Relaxed structures: Fm-3m LiBr(110) on Immm Sr2PdO3(001)

2 cells of LiBr(110) on 3 of Sr2PdO3(001), with [1-10] along [010]; the film is strained by +3.8% and −3.0% in the plane and +0.3% along its normal. The learned potential PET-MAD placed the film on the substrate, for up to three pairs of terminations. DFT then relaxed up to 6 Å on each side of the interface, with the rest of the substrate held and the rest of the film rigid, and the same atoms of each slab alone.

The interface (20 Br, 20 Li, 36 O, 12 Pd and 24 Sr atoms), relaxed in r2SCAN+rVV10:
112
Lattice="0 3.9924 0 -10.5551 0 0 0 0 57.6" pbc="T T F"
O -8.794 1.996 7.255
O -5.276 1.996 7.255
O -1.757 1.996 7.255
Sr -7.04 3.991 7.394
Sr -3.522 3.991 7.394
Sr -0.003 3.991 7.394
O -8.802 3.991 9.211
O -5.284 3.991 9.211
O -1.766 3.991 9.211
Pd -8.794 1.994 9.293
Pd -5.275 1.994 9.293
Pd -1.757 1.994 9.293
Sr -7.039 3.992 11.158
Sr -3.521 3.992 11.158
Sr -0.003 3.992 11.158
O -8.795 1.995 11.342
O -5.276 1.995 11.342
O -1.758 1.995 11.342
O -7.037 0 13.621
O -3.518 0 13.621
O 0 0 13.621
Sr -8.796 1.996 13.791
Sr -5.277 1.996 13.791
Sr -1.759 1.996 13.791
Pd -7.037 0 15.67
Pd -3.518 0 15.67
Pd 0 0 15.67
O -7.037 1.996 15.67
O -3.518 1.996 15.67
O 0 1.996 15.67
Sr -8.796 1.996 17.549
Sr -5.277 1.996 17.549
Sr -1.759 1.996 17.549
O -7.037 0 17.719
O -3.518 0 17.719
O 0 0 17.719
O -8.796 1.996 20.011
O -5.277 1.996 20.011
O -1.759 1.996 20.011
Sr -7.037 0 20.181
Sr -3.518 0 20.181
Sr 0 0 20.181
O -8.796 0 22.06
O -5.277 0 22.06
O -1.759 0 22.06
Pd -8.796 1.996 22.06
Pd -5.277 1.996 22.06
Pd -1.759 1.996 22.06
Sr -7.037 0 23.939
Sr -3.518 0 23.939
Sr 0 0 23.939
O -8.796 1.996 24.109
O -5.277 1.996 24.109
O -1.759 1.996 24.109
O -3.526 0.001 26.297
O -7.022 0.001 26.458
O -0.019 0.002 26.46
Sr -8.786 1.998 26.587
Sr -5.252 1.997 26.555
Sr -1.759 1.998 26.559
Pd -3.537 0.003 28.346
Pd -6.947 0.001 28.51
Pd -0.1 0.003 28.516
O -10.49 1.999 28.46
O -7.04 1.998 28.456
O -3.456 1.999 28.453
Sr -8.78 1.998 30.224
O -3.525 0.004 30.326
Sr -5.155 1.998 30.367
Sr -1.866 1.999 30.401
O -6.992 0.002 30.599
O -0.047 0.004 30.604
Li -10.475 0.005 32.463
Li -7.057 3.99 32.47
Br -3.583 2.029 33.042
Br -8.792 2.011 33.169
Li -3.555 0.039 34.732
Br -6.258 0.026 34.922
Br -0.833 0.029 34.869
Li -8.823 0.036 35.347
Li -0.965 2.028 36.749
Li -6.123 2.025 36.766
Br -3.54 2.025 36.831
Br -8.831 2.03 36.952
Li -8.824 0.033 38.789
Br -6.185 0.033 38.789
Li -3.546 0.033 38.789
Br -0.907 0.033 38.789
Br -8.824 2.03 40.718
Li -6.185 2.03 40.718
Br -3.546 2.03 40.718
Li -0.907 2.03 40.718
Li -8.824 0.033 42.647
Br -6.185 0.033 42.647
Li -3.546 0.033 42.647
Br -0.907 0.033 42.647
Br -8.824 2.03 44.577
Li -6.185 2.03 44.577
Br -3.546 2.03 44.577
Li -0.907 2.03 44.577
Li -8.824 0.039 46.385
Li -3.547 0.039 46.385
Br -6.185 0.03 46.48
Br -0.907 0.03 46.48
Br -8.826 2.033 48.376
Br -3.548 2.033 48.376
Li -6.188 2.042 48.65
Li -0.91 2.042 48.65
Li -8.826 0.038 49.957
Li -3.548 0.038 49.957
Br -6.186 0.039 50.381
Br -0.908 0.039 50.381

The strained slab of Fm-3m LiBr(110) alone (20 Br and 20 Li atoms), relaxed in r2SCAN+rVV10:
40
Lattice="0 3.9924 0 -10.5551 0 0 0 0 30.72" pbc="T T F"
Br -8.814 2.031 6.663
Br -3.537 2.031 6.663
Li -6.178 2.035 7.085
Li -0.901 2.035 7.085
Li -8.823 0.039 8.393
Li -3.545 0.039 8.393
Br -6.184 0.038 8.669
Br -0.907 0.038 8.669
Br -8.826 2.032 10.56
Br -3.549 2.032 10.56
Li -6.187 2.039 10.651
Li -0.909 2.039 10.651
Li -8.819 0.038 12.464
Br -6.181 0.038 12.464
Li -3.542 0.038 12.464
Br -0.903 0.038 12.464
Br -8.819 2.034 14.394
Li -6.181 2.034 14.394
Br -3.542 2.034 14.394
Li -0.903 2.034 14.394
Li -8.819 0.038 16.323
Br -6.181 0.038 16.323
Li -3.542 0.038 16.323
Br -0.903 0.038 16.323
Br -8.819 2.034 18.253
Li -6.181 2.034 18.253
Br -3.542 2.034 18.253
Li -0.903 2.034 18.253
Li -8.82 0.044 20.061
Li -3.542 0.044 20.061
Br -6.18 0.035 20.156
Br -0.903 0.035 20.156
Br -8.821 2.038 22.051
Br -3.544 2.038 22.051
Li -6.183 2.047 22.326
Li -0.905 2.047 22.326
Li -8.821 0.043 23.633
Li -3.544 0.043 23.633
Br -6.181 0.044 24.057
Br -0.904 0.044 24.057
